Relaxed surfaces of PtLi2 (P6/mmm)

Miller indices refer to the conventional cell with roughly a = 4.2 Å, c = 2.6 Å. A slab's termination, or an adsorbate's site, needn't be the most stable one. Unless it was free, the lattice is the bulk crystal's, which may come from another functional.

A (10-10) slab (6 Li and 3 Pt atoms), relaxed in RPBE:
9
Lattice="2.7053 0 0 0 4.2498 0 0 0 24.0345" pbc="T T F"
Li 1.353 0 7.139
Pt 0 2.125 8.319
Li 1.353 0 9.574
Li 1.353 2.125 10.775
Pt 0 0 12.017
Li 1.353 2.125 13.259
Li 1.353 0 14.461
Pt 0 2.125 15.715
Li 1.353 0 16.895

A (10-10) slab with CO added as an adsorbate (1 C, 24 Li, 1 O and 12 Pt atoms), relaxed in RPBE with the first 20 atoms held:
38
Lattice="5.4106 4.2498 0 -5.4106 4.2498 0 0 0 24.0345" pbc="T T F"
Li -4.058 4.25 5.889
Li -1.353 4.25 5.889
Li 1.353 4.25 5.889
Li 4.058 4.25 5.889
Pt -2.705 2.125 7.069
Pt 0 2.125 7.069
Pt 2.705 2.125 7.069
Pt 0 6.375 7.069
Li -4.058 4.25 8.324
Li -1.353 4.25 8.324
Li 1.353 4.25 8.324
Li 4.058 4.25 8.324
Li -1.353 2.125 9.525
Li 1.353 2.125 9.525
Li -1.353 6.375 9.525
Li 1.353 6.375 9.525
Pt 0 0 10.767
Pt -2.705 4.25 10.767
Pt 0 4.25 10.767
Pt 2.705 4.25 10.767
Li 1.345 2.13 11.957
Li -1.379 6.297 12.005
Li 1.289 6.351 11.971
Li -1.391 2.225 12.057
Li -3.959 4.223 13.179
Li 4.114 4.265 13.163
Li 1.379 4.253 13.255
Li -1.318 4.284 13.608
Pt 2.705 2.206 14.372
Pt 0.001 6.494 14.41
Pt 0.098 2.035 14.542
Pt 2.6 6.378 14.699
Li 3.941 4.25 15.648
C -1.275 2.8 15.733
Li -3.974 4.241 15.71
Li 0.941 4.186 15.819
Li -1.4 5.511 16.351
O -1.102 3.64 16.668

A (10-10) slab with CO added as an adsorbate (1 C, 24 Li, 1 O and 12 Pt atoms), relaxed in RPBE with the first 20 atoms held:
38
Lattice="5.4106 4.2498 0 -5.4106 4.2498 0 0 0 24.0345" pbc="T T F"
Li -4.058 4.25 5.889
Li -1.353 4.25 5.889
Li 1.353 4.25 5.889
Li 4.058 4.25 5.889
Pt -2.705 2.125 7.069
Pt 0 2.125 7.069
Pt 2.705 2.125 7.069
Pt 0 6.375 7.069
Li -4.058 4.25 8.324
Li -1.353 4.25 8.324
Li 1.353 4.25 8.324
Li 4.058 4.25 8.324
Li -1.353 2.125 9.525
Li 1.353 2.125 9.525
Li -1.353 6.375 9.525
Li 1.353 6.375 9.525
Pt 0 0 10.767
Pt -2.705 4.25 10.767
Pt 0 4.25 10.767
Pt 2.705 4.25 10.767
Li -1.353 2.125 12.022
Li 1.374 2.125 11.97
Li -1.353 6.375 11.976
Li 1.33 6.375 11.97
Li 1.353 4.249 13.21
Li -4.058 4.25 13.21
Li 4.058 4.247 13.258
Li -1.352 4.253 13.258
Pt 2.695 2.125 14.376
Pt 0.01 6.375 14.375
Pt 0.072 2.125 14.678
Pt 2.635 6.375 14.677
Li 4.059 3.916 15.747
Li -4.058 4.249 15.687
Li 1.353 4.251 15.687
Li -1.352 4.584 15.747
C -1.352 2.125 16.086
O -1.352 2.125 17.308

A (10-10) slab with CO added as an adsorbate (1 C, 24 Li, 1 O and 12 Pt atoms), relaxed in RPBE with the first 20 atoms held:
38
Lattice="5.4106 4.2498 0 -5.4106 4.2498 0 0 0 24.0345" pbc="T T F"
Li -4.058 4.25 5.889
Li -1.353 4.25 5.889
Li 1.353 4.25 5.889
Li 4.058 4.25 5.889
Pt -2.705 2.125 7.069
Pt 0 2.125 7.069
Pt 2.705 2.125 7.069
Pt 0 6.375 7.069
Li -4.058 4.25 8.324
Li -1.353 4.25 8.324
Li 1.353 4.25 8.324
Li 4.058 4.25 8.324
Li -1.353 2.125 9.525
Li 1.353 2.125 9.525
Li -1.353 6.375 9.525
Li 1.353 6.375 9.525
Pt 0 0 10.767
Pt -2.705 4.25 10.767
Pt 0 4.25 10.767
Pt 2.705 4.25 10.767
Li -1.395 2.12 11.966
Li 1.395 2.12 11.966
Li -1.333 6.399 12.007
Li 1.333 6.399 12.007
Li -1.382 4.275 13.212
Li 1.382 4.275 13.212
Li -4.064 4.266 13.258
Li 4.064 4.266 13.258
Pt -2.668 6.374 14.401
Pt 2.668 6.374 14.401
Pt 0 2.17 14.459
Pt 0 6.364 14.465
Li -1.315 4.169 15.711
Li 1.315 4.169 15.711
Li -4.111 4.293 15.781
Li 4.111 4.293 15.781
C 0 2.194 16.421
O 0 1.156 17.105

A (10-10) slab (24 Li and 12 Pt atoms), relaxed in RPBE with the first 20 atoms held:
36
Lattice="5.4106 4.2498 0 -5.4106 4.2498 0 0 0 24.0345" pbc="T T F"
Li -4.058 4.25 5.889
Li -1.353 4.25 5.889
Li 1.353 4.25 5.889
Li 4.058 4.25 5.889
Pt -2.705 2.125 7.069
Pt 0 2.125 7.069
Pt 2.705 2.125 7.069
Pt 0 6.375 7.069
Li -4.058 4.25 8.324
Li -1.353 4.25 8.324
Li 1.353 4.25 8.324
Li 4.058 4.25 8.324
Li -1.353 2.125 9.525
Li 1.353 2.125 9.525
Li -1.353 6.375 9.525
Li 1.353 6.375 9.525
Pt 0 0 10.767
Pt -2.705 4.25 10.767
Pt 0 4.25 10.767
Pt 2.705 4.25 10.767
Li 1.326 2.129 11.985
Li 1.382 6.379 11.985
Li -1.352 2.334 12.109
Li -1.352 6.172 12.115
Li 4.057 4.261 13.114
Li -4.008 4.266 13.196
Li 1.299 4.266 13.196
Li -1.354 4.251 14.078
Pt 0.016 2.029 14.402
Pt 2.689 6.278 14.402
Pt 2.684 2.234 14.517
Pt 0.021 6.484 14.516
Li 4.059 4.37 15.599
Li -3.879 4.188 15.67
Li 1.175 4.189 15.67
Li -1.352 5.856 16.534
